Relaxed structures: amorphous SiO2/HfO2 with an oxide layer of 75% Ta and 25% Nd

Each slab has the added oxide between SiO2 below and HfO2 above. Learned potentials melted, quenched and relaxed it. DFT then relaxed only its middle, for up to 12 steps.

A slab (Hf24Nd2O114Si24Ta6), relaxed in r2SCAN:
170
Lattice="10.5 0 0 0 10.5 0 0 0 30" pbc="T T F"
O 3.696 0.195 5.353
O 1.957 2.213 5.391
O 0.95 10.071 5.44
O 6.264 9.827 5.553
O 7.103 7.134 5.726
O 8.821 9.131 5.736
Si 2.177 0.62 5.813
O 6.562 4.452 5.821
O 9.173 5.46 5.817
O 1.336 4.87 5.907
O 0.394 7.495 6.068
Si 5.102 0.3 6.209
O 3.919 3.954 6.166
Si 7.304 8.705 6.181
Si 10.387 9.056 6.224
O 5.554 1.892 6.329
Si 2.313 3.588 6.257
Si 7.601 5.665 6.263
Si 0.138 5.901 6.418
Si 5.445 3.518 6.623
O 2.238 0.575 7.422
O 4.855 10.169 7.694
O 2.057 3.175 7.805
O 6.982 8.707 7.795
O 10.259 9.547 7.767
O 7.612 5.646 7.886
O 0.058 5.784 8.032
O 5.776 3.847 8.213
Si 1.889 1.726 8.489
O 4.657 7.613 8.599
Si 5.565 8.991 8.559
O 0.335 1.472 8.885
Si 6.919 4.729 9.017
Si 10.296 10.442 9.095
O 8.009 3.411 9.212
O 2.135 6.782 9.159
O 8.731 0.522 9.439
Si 0.685 6.124 9.453
Si 3.502 7.406 9.814
O 2.696 1.802 9.9
Si 8.275 2.01 10.042
O 6.24 8.969 10.16
O 0.666 9.788 10.216
O 0.672 4.727 10.279
O 10.251 7.149 10.298
O 6.651 5.347 10.414
O 3.126 8.948 10.362
O 6.903 1.83 10.917
O 9.529 2.394 11.013
O 3.845 6.509 11.077
Si 1.915 9.583 11.228
Si 10.341 3.753 11.282
Si 2.475 2.023 11.52
Si 7.108 8.551 11.524
O 8.751 8.898 11.518
Si 10.074 7.934 11.706
O 9.05 4.76 11.75
Si 7.508 5.386 11.824
O 1.233 3.028 11.942
O 2.212 0.46 12.032
O 7.255 6.981 12.066
O 1.123 8.473 12.147
O 3.885 2.514 12.171
Hf 5.896 2.609 12.375
O 6.616 4.402 12.749
O 6.336 9.332 12.741
O 9.919 6.923 12.949
Nd 2.886 6.544 13.123
O 3.804 8.558 13.38
O 6.67 1.742 13.902
Si 5.198 9.127 13.897
O 1.319 4.89 14.344
O 4.452 5.779 14.697
Hf 10.21 6.354 14.757
O 4.847 10.494 14.75
O 8.844 4.906 14.863
O 1.47 7.473 14.883
O 1.266 2.165 15.094
O 5.815 8.149 15.07
Si 1.61 3.737 15.424
O 10.114 0.342 15.589
Hf 6.232 1.207 15.698
O 9.257 7.874 15.681
Nd 2.528 0.203 15.859
O 5.922 3.336 16.014
O 3.077 3.755 16.1
Ta 5.009 6.768 16.065
Hf 7.655 4.374 16.249
O 7.498 10.218 16.301
Si 1.75 7.64 16.492
O 3.407 7.782 16.523
O 0.43 3.864 16.601
Ta 10.279 1.929 16.67
O 8.281 2.387 16.687
O 6.81 6.223 16.726
Ta 9.176 9.465 16.673
O 4.444 1.43 16.822
O 1.114 9.075 16.901
O 0.978 6.354 17.134
Ta 4.414 3.279 17.401
O 1.398 1.334 17.559
O 4.553 5.434 17.684
O 8.636 4.915 17.879
O 9.549 0.561 17.998
O 8.899 8.524 18.354
Hf 0.17 4.981 18.487
Hf 7.816 6.677 18.638
O 10.055 2.749 18.745
O 6.188 2.993 18.708
O 3.28 2.993 18.811
O 6.03 7.902 18.859
Hf 7.966 1.863 18.976
O 3.137 7.5 19.108
Ta 0.694 0.975 19.445
Ta 4.691 6.502 19.402
O 7.158 0.187 19.531
O 9.698 6.444 19.491
O 2.043 10.216 19.483
O 6.615 5.558 19.752
O 1.483 4.796 19.867
O 10.011 10.325 20.282
Hf 9.802 8.34 20.373
O 4.315 4.961 20.459
Hf 2.922 8.826 20.605
Hf 6.252 9.29 20.57
O 4.505 10.025 20.573
Hf 2.79 3.588 20.674
Hf 6.13 3.774 20.706
O 7.844 2.654 20.79
O 1.292 2.105 20.868
O 7.933 7.899 20.913
O 1.108 7.886 21.036
O 4.598 2.544 21.086
O 4.685 7.545 21.069
O 2.798 0.591 22.631
O 6.303 0.592 22.632
O 9.801 0.591 22.633
O 2.805 5.842 22.632
O 6.307 5.841 22.628
O 9.803 5.84 22.63
O 2.806 3.119 22.832
O 6.308 3.12 22.829
O 9.806 3.119 22.83
O 2.805 8.37 22.826
O 6.304 8.369 22.823
O 9.806 8.369 22.826
Hf 1.055 2.007 23.117
Hf 4.558 2.009 23.116
Hf 8.056 2.007 23.118
Hf 1.056 7.258 23.113
Hf 4.554 7.258 23.111
Hf 8.055 7.257 23.111
Hf 2.807 4.593 24.218
Hf 6.308 4.596 24.216
Hf 9.806 4.593 24.218
Hf 2.804 9.845 24.216
Hf 6.304 9.842 24.215
Hf 9.803 9.844 24.216
O 1.052 0.639 24.59
O 4.552 0.64 24.588
O 8.053 0.64 24.593
O 1.055 3.447 24.645
O 4.559 3.449 24.642
O 8.056 3.45 24.642
O 1.056 5.888 24.586
O 4.558 5.889 24.585
O 8.055 5.892 24.589
O 1.054 8.698 24.638
O 4.555 8.697 24.639
O 8.052 8.699 24.635

A slab (Hf24Nd2O114Si24Ta6), relaxed in r2SCAN:
170
Lattice="10.5 0 0 0 10.5 0 0 0 30" pbc="T T F"
O 6.327 1.685 5.447
O 8.274 3.358 5.366
O 5.627 4.313 5.682
O 10.084 5.055 5.775
O 4.597 10.316 5.808
O 1.891 0.118 5.906
Si 6.782 3.162 5.938
O 0.167 2.249 6.081
Si 9.652 3.538 6.222
O 1.067 7.062 6.228
O 9.02 7.674 6.248
O 9.786 10.264 6.207
O 7.184 9.766 6.31
Si 5.993 0.391 6.375
O 3.271 8.268 6.447
O 3.303 5.57 6.523
Si 3.222 9.884 6.528
Si 0.534 0.724 6.61
Si 10.114 6.482 6.586
Si 8.67 9.215 6.738
Si 4.653 4.762 6.947
Si 2.508 6.942 6.94
O 6.888 3.154 7.566
O 4.352 3.371 7.784
O 9.363 3.619 7.805
O 5.704 0.952 7.899
O 5.41 5.811 7.913
O 3.261 10.345 8.08
O 0.81 0.624 8.239
O 9.987 6.098 8.178
Si 5.638 2.513 8.372
O 8.748 9.251 8.36
O 2.224 7.022 8.532
Si 9.175 4.836 8.844
O 6.569 7.898 8.857
Si 2.168 0.381 9.129
O 7.698 5.417 9.108
Si 6.348 6.304 9.113
O 1.994 4.424 9.225
O 2.727 1.877 9.421
Si 7.589 9.046 9.518
Si 1.908 5.95 9.697
O 5.841 2.442 9.941
O 6.806 10.391 10.046
Si 2.054 3.065 10.215
O 9.907 4.787 10.263
O 5.558 5.99 10.491
O 2.254 9.94 10.454
O 0.556 2.531 10.619
Si 5.93 1.043 10.811
O 8.348 8.524 10.838
O 4.439 0.588 11.109
O 1.823 6.217 11.218
Si 10.075 3.615 11.359
O 8.659 2.907 11.513
O 2.784 3.451 11.563
Si 3.326 10.102 11.754
Si 5.599 5.627 12.094
O 6.534 1.626 12.189
O 4.285 8.841 12.24
O 6.618 4.371 12.281
Si 8.485 9.155 12.35
O 9.313 0.01 12.515
Si 7.38 2.969 12.493
O 0.281 4.096 12.699
O 4.137 5.375 12.685
O 2.417 0.216 12.919
Hf 2.291 4.804 12.899
O 6.125 6.943 12.862
O 6.958 9.303 12.955
O 9.432 7.98 13.06
Si 5.576 8.435 13.208
Nd 0.484 1.077 13.552
O 7.938 2.71 13.997
O 1.567 6.677 14.387
O 2.216 3.507 14.481
Ta 10.35 7.668 14.653
O 5.063 8.558 14.737
O 0.353 9.458 14.763
O 5.634 3.812 14.891
O 8.7 6.834 15.204
O 5.679 0.704 15.35
Ta 6.702 2.226 15.404
O 3.837 5.63 15.574
Si 2.4 6.325 15.832
O 0.854 1.68 15.996
Ta 1.821 3.286 16.326
O 1.382 5.168 16.372
Ta 5.342 4.804 16.485
Hf 5.219 9.528 16.462
O 7.997 1.578 16.554
O 6.736 6.012 16.725
O 2.706 7.623 16.731
O 10.335 7.747 16.723
O 7.167 8.766 16.714
Nd 1.377 9.845 16.818
O 3.497 0.038 16.963
O 3.521 2.979 17.043
Ta 8.216 7.291 16.979
O 6.291 3.197 17.148
O 5.613 0.354 18.182
O 1.103 3.417 18.333
O 4.557 5.366 18.255
O 9.02 5.948 18.42
O 4.906 8.403 18.37
Hf 3.865 1.484 18.513
Hf 7.215 1.679 18.456
O 9.033 0.537 18.579
O 8.949 8.368 18.637
O 1.722 0.869 18.714
O 1.587 6.095 18.705
O 1.56 8.599 18.814
Hf 3.37 7.155 18.878
O 8.593 3.038 19.085
Ta 0.009 7.177 19.085
Hf 10.435 1.873 19.159
O 5.466 2.607 19.38
Hf 5.432 9.563 20.04
Hf 4.957 4.424 20.085
Hf 1.685 4.512 20.098
Hf 8.743 4.699 20.11
O 3.734 0.331 20.178
O 7.058 0.443 20.221
Hf 8.714 9.721 20.157
O 6.849 4.999 20.317
Hf 1.866 9.952 20.277
O 3.216 3.137 20.42
O 3.385 5.729 20.423
O 10.449 5.809 20.492
O 0.03 0.416 20.593
O 10.423 8.338 20.65
O 3.474 8.364 20.582
O 6.992 8.409 20.628
O 0.028 3.221 20.679
O 1.699 4.247 22.271
O 5.2 4.251 22.273
O 8.691 4.251 22.273
O 1.698 9.496 22.267
O 5.199 9.499 22.268
O 8.69 9.5 22.268
O 1.702 1.72 22.462
O 5.203 1.723 22.468
O 8.701 1.724 22.466
O 1.701 6.97 22.464
O 5.201 6.972 22.468
O 8.7 6.973 22.466
Hf 10.452 8.084 22.75
Hf 3.452 2.836 22.753
Hf 6.951 2.841 22.757
Hf 10.452 2.836 22.754
Hf 3.453 8.085 22.751
Hf 6.951 8.09 22.754
Hf 1.702 0.248 23.849
Hf 5.202 0.25 23.853
Hf 8.7 0.251 23.852
Hf 1.701 5.499 23.854
Hf 5.202 5.5 23.858
Hf 8.7 5.501 23.857
O 3.451 4.205 24.227
O 6.949 4.207 24.235
O 10.45 4.205 24.225
O 3.45 9.454 24.222
O 6.949 9.456 24.23
O 10.449 9.455 24.219
O 3.451 1.395 24.279
O 6.952 1.397 24.28
O 10.453 1.396 24.279
O 3.451 6.647 24.281
O 6.952 6.649 24.282
O 10.452 6.647 24.279

A slab (Hf24Nd2O114Si24Ta6), relaxed in r2SCAN:
170
Lattice="10.5 0 0 0 10.5 0 0 0 30" pbc="T T F"
O 10.432 10.447 5.207
O 2.629 0.649 5.308
O 0.204 5.222 5.305
O 7.85 9.579 5.33
O 2.8 4.302 5.425
O 0.784 2.546 5.486
O 5.471 4.987 5.537
O 8.093 5.905 5.496
O 6.049 7.687 5.69
O 9.876 7.841 5.659
O 5.212 10.276 5.704
Si 1.084 0.961 5.789
Si 1.238 4.073 5.886
Si 9.383 9.387 5.9
O 4.524 2.376 6.021
Si 6.55 6.152 6.003
Si 9.622 6.257 6.006
Si 4.257 4.004 6.12
Si 6.425 9.243 6.088
Si 4.026 0.804 6.177
O 1.032 0.646 7.377
O 1.184 4.244 7.498
O 9.28 9.691 7.505
O 6.723 6.075 7.598
O 9.85 6.064 7.624
O 3.598 0.367 7.71
O 4.113 4.438 7.678
O 6.734 9.429 7.69
Si 2.177 0.593 8.499
O 7.815 1.216 8.544
Si 0.467 5.274 8.518
Si 8.024 10.09 8.454
O 5.628 2.714 8.824
Si 4.731 4.02 9.096
O 1.601 6.239 9.228
Si 6.496 6.409 9.166
O 2.202 1.889 9.427
O 1.717 9.804 9.42
Si 6.876 2.02 9.585
O 10.246 4.389 9.648
O 5.737 5.11 9.739
O 5.543 7.632 9.725
O 7.951 6.737 9.803
O 8.02 9.432 9.94
O 3.548 3.748 10.118
O 10.151 8.181 10.124
O 7.82 3.084 10.336
Si 8.604 8.027 10.54
Si 0.868 9.148 10.619
O 6.315 0.989 10.721
Si 2.041 6.523 10.777
Si 2.745 2.537 10.903
O 3.639 6.484 11.126
Si 0.194 4.196 11.162
Si 4.784 7.682 11.164
O 1.781 8.015 11.334
O 4.361 9.228 11.446
O 3.079 1.024 11.525
O 1.177 2.932 11.5
O 1.148 5.446 11.607
O 0.415 10.158 11.802
Si 7.933 3.381 11.935
O 9.437 3.992 12.123
O 8.396 7.76 12.147
Si 6.671 0.806 12.3
Si 3.963 0.011 12.362
O 3.397 3.368 12.419
O 6.768 4.338 12.384
O 5.671 7.237 12.46
O 7.736 1.944 12.708
O 7.21 9.876 12.785
O 5.201 0.838 13.019
Nd 5.071 4.868 13.529
Hf 1.888 3.446 13.647
Ta 7.137 8.133 13.565
O 3.108 9.87 13.653
Hf 0.784 10.37 13.72
O 1.564 1.607 14.112
O 1.289 5.356 14.174
O 7.021 6.292 14.424
O 9.678 0.603 14.623
O 9.027 4.066 14.744
O 0.578 8.556 14.665
O 5.477 8.887 14.666
O 3.169 7.558 14.838
Si 3.857 9.038 14.932
O 3.351 3.726 14.958
O 8.186 8.556 15.147
Ta 1.435 6.793 15.306
O 6.037 3.603 15.37
Ta 8.376 5.477 15.514
O 9.893 6.607 15.688
Ta 9.825 1.488 16.311
O 3.676 9.861 16.298
Ta 9.818 8.73 16.431
O 0.599 2.984 16.468
O 8.112 2.225 16.559
O 2.271 5.62 16.643
Nd 6.445 9.925 16.676
O 0.653 10.323 16.651
Hf 2.957 3.582 16.854
O 8.74 10.229 17.014
Ta 6.553 3.291 17.071
O 1.094 7.792 17.066
O 7.63 4.9 17.171
O 4.72 4.024 17.639
O 2.514 1.843 17.786
O 5.939 1.517 17.858
O 9.222 7.807 17.977
O 5.929 8.324 18.045
Hf 2.267 10.293 18.035
O 10.087 1.547 18.287
Hf 2.168 6.618 18.505
O 2.997 8.42 18.551
Hf 0.712 3.22 18.665
O 2.392 4.44 18.797
O 9.74 4.458 18.913
O 3.961 10.454 19.285
O 6.498 3.789 19.374
O 4.004 6.424 19.546
Hf 4.773 8.469 19.545
Hf 4.526 4.456 19.721
Hf 5.278 1.265 19.791
O 1.12 10.119 19.776
Hf 9.417 7.568 19.929
Hf 9.814 0.658 20.038
O 0.834 6.676 19.963
Hf 8.32 4.109 20.193
O 8.897 9.438 20.206
O 3.989 2.692 20.295
O 6.218 9.981 20.25
O 0.886 2.438 20.408
O 8.475 2.164 20.537
O 7.995 6.25 20.569
O 5.232 7.996 21.624
O 5.225 4.86 21.713
O 10.429 4.645 21.811
O 10.488 7.993 21.877
O 2.522 8.057 21.919
O 0.009 0.753 21.955
O 5.334 1.091 21.976
O 2.599 4.595 21.978
O 2.539 0.939 22.064
Hf 1.699 2.803 22.206
Hf 1.492 6.257 22.224
Hf 6.526 9.752 22.212
O 7.794 4.296 22.268
Hf 1.411 9.753 22.289
Hf 6.735 6.122 22.395
O 7.77 8.148 22.439
O 7.845 0.663 22.864
Hf 4.009 8.03 23.333
Hf 6.646 2.601 23.354
Hf 9.373 4.481 23.452
Hf 4.128 4.731 23.487
Hf 9.431 7.823 23.49
Hf 4.061 0.844 23.586
Hf 9.606 1.144 23.585
O 0.369 2.807 23.732
O 3.285 2.808 23.656
O 0.179 6.233 23.794
O 2.866 6.348 23.823
O 5.357 6.56 23.769
O 5.304 9.567 23.782
O 8.239 6.173 23.913
O 2.754 9.69 23.895
O 10.277 9.718 23.938
O 8.456 2.753 24.294
O 5.817 4.086 24.273
O 5.587 1.534 24.594

A slab (Hf24Nd2O114Si24Ta6), relaxed in r2SCAN:
170
Lattice="10.5 0 0 0 10.5 0 0 0 30" pbc="T T F"
O 8.019 7.15 5.347
O 6.321 9.27 5.452
O 5.318 6.712 5.598
O 4.869 4.063 5.739
O 8.17 0.663 5.802
Si 6.573 7.713 5.925
O 5.598 1.404 5.974
O 0.346 6.641 5.994
Si 6.651 0.181 6.239
O 3.066 2.214 6.152
O 2.818 5.676 6.245
Si 4.449 5.534 6.339
O 0.367 1.914 6.39
Si 9.285 6.987 6.385
Si 4.62 2.615 6.472
O 8.524 3.012 6.571
Si 9.27 1.555 6.667
O 1.88 10.378 6.717
Si 1.857 1.486 6.949
Si 1.638 6.504 6.996
O 9.398 8.479 7.037
O 8.886 5.684 7.268
O 2.342 7.92 7.316
O 6.735 7.722 7.544
Si 8.494 4.187 7.684
O 6.513 10.289 7.837
O 4.791 5.529 7.934
O 9.37 0.597 7.99
Si 1.972 9.331 7.95
O 4.869 2.918 8.073
Si 9.541 9.507 8.293
O 7.057 4.287 8.384
O 2.27 1.735 8.537
O 1.124 5.967 8.462
O 9.59 3.572 8.712
Si 5.484 4.293 8.729
Si 6.81 8.898 8.654
O 0.569 9.319 8.787
O 3.149 9.835 8.942
O 8.332 9.04 9.263
Si 2.742 0.745 9.724
Si 1.011 5.589 10.003
O 5.911 8.607 9.985
O 1.16 3.945 10.183
Si 10.03 3.913 10.193
O 5.638 4.523 10.341
O 9.9 5.577 10.359
O 4.067 1.29 10.462
O 1.485 0.711 10.739
O 1.983 6.28 11.055
O 4.552 6.693 11.292
O 9.328 3.167 11.409
Si 5.366 8.082 11.45
O 3.459 3.605 11.555
Si 4.259 2.164 11.801
Si 6.097 4.202 11.894
O 9.691 10.209 11.925
O 5.835 2.612 11.998
O 4.181 9.101 11.998
Si 0.684 0.264 12.083
Ta 3.357 5.381 12.148
O 7.555 4.65 12.524
O 6.557 7.907 12.596
O 1.585 9.58 12.724
Si 9.048 3.999 12.792
O 5.161 4.98 13.034
O 3.809 1.381 13.111
O 0.672 1.516 13.118
O 10.121 5.19 13.076
Si 3.007 8.945 13.138
O 2.594 7.35 13.449
Nd 8.281 9.361 13.373
O 6.528 0.289 13.498
O 2.255 4.934 13.586
Ta 0.913 6.335 13.924
O 9.069 2.897 13.962
O 10.146 7.748 14.215
Si 10.435 2.081 14.432
Ta 4.986 0.498 14.465
O 3.641 9.579 14.486
Nd 6.547 6.2 14.661
O 0.907 3.152 15.116
O 8.553 5.403 15.429
O 9.902 0.93 15.456
O 5.003 2.065 15.525
O 0.827 6.026 15.77
O 7.783 8.145 15.758
O 5.693 9.957 15.951
O 3.682 5.134 16.107
Hf 9.562 7.251 16.274
O 6.325 4.607 16.477
O 5.417 7.218 16.458
O 7.778 2.403 16.804
Hf 1.346 4.136 16.752
Hf 4.587 3.373 16.882
Ta 8.166 4.239 16.989
Si 4.291 6.256 17.119
Ta 6.532 8.908 17.247
O 2.72 2.913 17.258
Hf 9.377 1.234 17.391
O 10.068 3.336 17.416
O 10.123 8.653 17.459
O 3.108 7.266 17.597
O 8.975 6.06 17.808
O 7.82 10.262 17.763
O 0.513 0.562 18.488
O 4.515 5.318 18.518
O 5.318 9.958 18.545
O 5.201 2.632 18.66
O 1.509 5.236 18.657
O 6.788 7.62 18.678
O 7.772 4.281 18.911
Hf 6.547 1.131 19.184
O 8.448 1.669 19.292
Ta 2.747 6.725 19.376
Hf 10.326 9.026 19.442
Hf 7.979 6.357 19.617
O 1.455 7.955 19.787
O 4.211 7.6 20.149
Hf 1.307 1.16 20.225
O 2.523 2.792 20.163
O 9.078 7.826 20.201
Hf 5.02 4.025 20.291
Hf 1.175 4.229 20.411
Hf 4.618 9.47 20.413
O 10.435 2.642 20.543
Hf 8.475 3.287 20.554
O 6.486 2.674 20.727
O 9.706 5.09 20.728
O 3 0.048 20.762
O 6.299 0.032 20.825
O 2.995 5.318 20.83
O 6.443 5.375 20.805
O 10.279 10.46 20.865
O 1.237 4.01 22.516
O 4.732 4.011 22.518
O 8.241 4.013 22.518
O 1.232 9.261 22.51
O 4.742 9.262 22.512
O 8.236 9.263 22.511
O 1.24 1.289 22.699
O 4.735 1.29 22.704
O 8.238 1.289 22.704
O 1.238 6.535 22.708
O 4.737 6.537 22.706
O 8.235 6.538 22.706
Hf 2.987 0.171 22.989
Hf 6.486 0.172 22.992
Hf 9.988 0.17 22.991
Hf 2.986 5.418 23.001
Hf 6.485 5.421 22.998
Hf 9.986 5.419 23.001
Hf 1.239 2.754 24.097
Hf 4.736 2.754 24.099
Hf 8.24 2.754 24.097
Hf 1.237 8.005 24.095
Hf 4.738 8.006 24.095
Hf 8.236 8.009 24.096
O 2.986 1.601 24.524
O 6.486 1.607 24.52
O 9.99 1.605 24.517
O 2.982 4.045 24.474
O 6.487 4.048 24.469
O 9.991 4.047 24.475
O 2.989 6.855 24.527
O 6.485 6.858 24.524
O 9.985 6.857 24.523
O 2.984 9.295 24.457
O 6.489 9.301 24.467
O 9.986 9.299 24.466

A slab (Hf24Nd2O114Si24Ta6), relaxed in r2SCAN:
170
Lattice="10.5 0 0 0 10.5 0 0 0 30" pbc="T T F"
O 5.676 0.878 5.276
O 5.989 3.707 5.408
O 4.788 8.552 5.492
O 7.83 5.786 5.683
O 5.156 6.067 6.038
O -0.001 6.681 6.13
Si 5.198 10.013 6.095
Si 5.959 2.256 6.158
Si 6.423 5.077 6.184
O 2.629 6.923 6.17
Si 4.192 7.309 6.398
O 1.403 4.589 6.547
Si 8.938 6.659 6.538
O 8.448 8.192 6.531
O 2.158 2.069 6.552
O 8.978 0.225 6.766
O 7.445 2.252 6.781
O 3.774 10.405 6.764
Si 1.363 6.176 6.87
O 10.113 2.678 7.074
O 6.44 9.789 7.116
Si 1.163 3.161 7.234
Si 3.377 1.341 7.348
O 4.737 2.256 7.258
Si 8.029 9.513 7.324
Si 8.837 1.728 7.378
O 6.666 4.734 7.778
O 8.926 6.031 8.049
O 4.245 7.67 7.995
O 1.363 6.406 8.498
O 6.693 7.176 8.619
Si 7.486 5.762 8.732
O 2.813 1.052 8.845
O 1.645 3.34 8.789
O 8.263 9.516 8.934
O 8.643 1.626 8.986
Si 5.213 7.354 9.236
Si 2.448 2.381 9.777
O 4.839 5.826 9.85
Si 8.12 0.322 10.041
Si 1.031 6.644 10.023
O 7.75 5.217 10.21
O 3.62 3.355 10.305
O 1.314 8.209 10.403
O 10.07 6.245 10.54
O 5.37 8.325 10.523
O 6.786 1.248 10.551
O 9.789 3.564 10.654
O 2.075 5.727 10.832
O 1.389 1.918 10.925
Si 4.58 4.561 10.865
Si 9.128 5.023 11.044
O 9.472 0.769 11.122
O 7.676 9.594 11.242
Si 10.337 2.212 11.274
O 5.886 3.679 11.286
O 3.057 9.934 11.47
Si 6.083 2.126 11.687
Si 6.366 8.819 11.727
Si 1.968 8.783 11.757
O 4.622 1.524 12.131
O 4.051 5.212 12.284
Si 2.586 5.928 12.358
Si 4.063 0.07 12.586
O 8.939 5.035 12.61
O 2.627 7.563 12.604
O 0.709 9.47 12.61
O 5.402 9.67 12.73
O 6.906 7.679 12.83
O 10.245 2.119 12.934
O 7.017 2.145 13.083
Ta 9.959 0.196 13.203
O 1.632 5.233 13.401
O 3.207 0.061 13.945
O 8.405 9.882 13.911
Nd 10.175 4.991 14.385
Ta 7.822 8.155 14.416
O 9.248 7.105 14.624
O 0.107 0.455 14.921
O 2.586 2.551 14.865
Ta 7.037 2.698 14.895
O 8.037 4.142 15.2
Hf 2.236 0.657 15.539
O 5.301 3.055 15.455
Ta 3.491 3.793 15.868
O 1.844 4.898 16.02
O 7.893 1.534 16.108
O 6.949 8.282 16.075
O 4.538 5.443 16.322
O 1.617 9.344 16.473
O 3.791 0.426 16.759
O 9.406 9.17 16.751
Hf 9.519 0.697 17.017
O 0.872 1.623 16.986
O 0.565 6.781 17.284
O 4.1 7.963 17.302
Si 1.324 5.378 17.473
O 3.243 3.144 17.562
Ta 0.551 8.629 17.756
Ta 4.643 6.335 17.951
Hf 7.551 8.57 17.986
O 0.375 4.264 18.1
Hf 3.872 9.694 18.212
O 2.652 5.718 18.406
O 6.441 6.769 18.477
O 8.054 10.487 18.511
O 9.422 2.054 18.727
O 0.13 10.317 18.735
Hf 0.902 2.429 18.839
O 5.399 4.395 18.841
O 5.781 9.409 18.833
O 9.261 7.912 18.958
Nd 7.325 2.851 19.065
O 2.147 8.861 19.08
O 2.72 1.188 19.264
O 5.367 1.615 19.517
Hf 3.958 2.994 19.454
O 4.254 6.619 20.048
O 2.041 3.697 20.057
Hf 9.266 0.321 20.349
Hf 6.074 0.011 20.548
Hf 2.497 5.613 20.514
Hf 1.957 10.357 20.543
Hf 6.08 5.629 20.579
O 0.654 6.31 20.635
O 0.528 1.387 20.714
O 7.618 1.387 20.771
Hf 9.466 7.338 20.837
O 7.313 4.092 20.926
O 4.028 9.859 20.893
O 7.63 6.736 20.956
O 7.766 9.354 21.022
O 4.196 4.231 21.094
O 0.248 9.192 21.089
O 2.313 0.145 22.672
O 5.813 0.149 22.672
O 9.306 0.15 22.673
O 2.314 5.395 22.671
O 5.812 5.398 22.671
O 9.305 5.399 22.671
O 2.318 2.869 22.863
O 5.818 2.872 22.868
O 9.317 2.873 22.869
O 2.319 8.12 22.864
O 5.819 8.122 22.869
O 9.316 8.124 22.869
Hf 0.568 3.986 23.155
Hf 4.068 3.987 23.155
Hf 7.566 3.989 23.158
Hf 0.568 9.236 23.156
Hf 4.069 9.236 23.157
Hf 7.566 9.239 23.16
Hf 2.318 1.4 24.255
Hf 5.818 1.401 24.258
Hf 9.317 1.403 24.258
Hf 2.318 6.649 24.254
Hf 5.818 6.649 24.257
Hf 9.317 6.652 24.256
O 0.564 0.107 24.625
O 4.068 0.106 24.628
O 7.563 0.11 24.632
O 0.564 5.357 24.623
O 4.067 5.356 24.627
O 7.563 5.359 24.63
O 0.57 2.548 24.682
O 4.066 2.548 24.682
O 7.569 2.551 24.684
O 0.57 7.797 24.681
O 4.067 7.798 24.683
O 7.569 7.801 24.684
